Relaxed point defects in NiPd3Sc4 (Im-3m)

Each is one defect in a periodic cell, named by the atoms that it adds and removes. Nearby atoms may have rearranged, and its site needn't be the most stable one. Unless it was free, the lattice is the bulk crystal's, which may come from another functional.

One Pd vacancy (Ni8Pd23Sc32), relaxed in r2SCAN:
63
Lattice="6.5243 6.5243 -6.5243 6.5243 6.5243 6.5243 6.5243 -6.5243 6.5243" pbc="T T T"
Ni 3.262 3.262 -3.262
Pd 6.524 3.262 -3.262
Pd 6.524 6.488 -3.262
Pd 9.78 6.536 -3.262
Sc 1.635 1.628 -1.626
Sc 11.413 1.628 -1.626
Sc 8.16 4.898 -1.628
Sc 11.413 4.896 -1.626
Sc 11.417 8.151 -1.627
Pd 3.262 0 0
Pd 9.787 0 0
Ni 13.049 0.034 0.034
Pd 6.524 3.262 -0.007
Pd 9.793 3.262 0.012
Pd 9.787 6.524 0
Ni 13.049 6.49 0.034
Pd 13.049 9.787 0.007
Sc 1.635 -1.626 1.628
Sc 11.413 -1.626 1.628
Sc 4.893 1.627 1.627
Sc 8.156 1.627 1.627
Sc 8.156 4.898 1.627
Sc 8.16 8.152 1.626
Sc 11.413 8.15 1.628
Sc 11.439 1.657 1.657
Sc 14.658 1.657 1.657
Sc 11.439 4.868 1.657
Sc 14.658 4.868 1.657
Ni 3.262 -3.262 3.262
Pd 6.524 -3.262 3.262
Pd 6.524 -0.007 3.262
Pd 9.793 0.012 3.262
Ni 3.351 3.262 3.262
Pd 6.524 3.262 3.262
Ni 9.698 3.262 3.262
Pd 9.793 6.512 3.262
Pd 16.305 6.512 3.262
Pd 13.049 6.561 3.262
Sc 8.16 -1.628 4.898
Sc 11.413 -1.626 4.896
Sc 8.156 1.627 4.898
Sc 11.439 1.657 4.868
Sc 14.658 1.657 4.868
Sc 8.156 4.898 4.898
Sc 11.439 4.868 4.868
Sc 14.658 4.868 4.868
Sc 17.942 4.898 4.898
Sc 11.413 8.15 4.896
Sc 14.684 8.15 4.896
Pd 6.524 -3.262 6.488
Pd 9.78 -3.262 6.536
Pd 9.787 0 6.524
Ni 13.049 0.034 6.49
Pd 9.793 3.262 6.512
Pd 16.305 3.262 6.512
Ni 13.049 6.49 6.49
Pd 13.049 3.262 6.561
Sc 11.417 -1.627 8.151
Sc 8.16 1.626 8.152
Sc 11.413 1.628 8.15
Sc 11.413 4.896 8.15
Sc 14.684 4.896 8.15
Pd 13.049 0.007 9.787
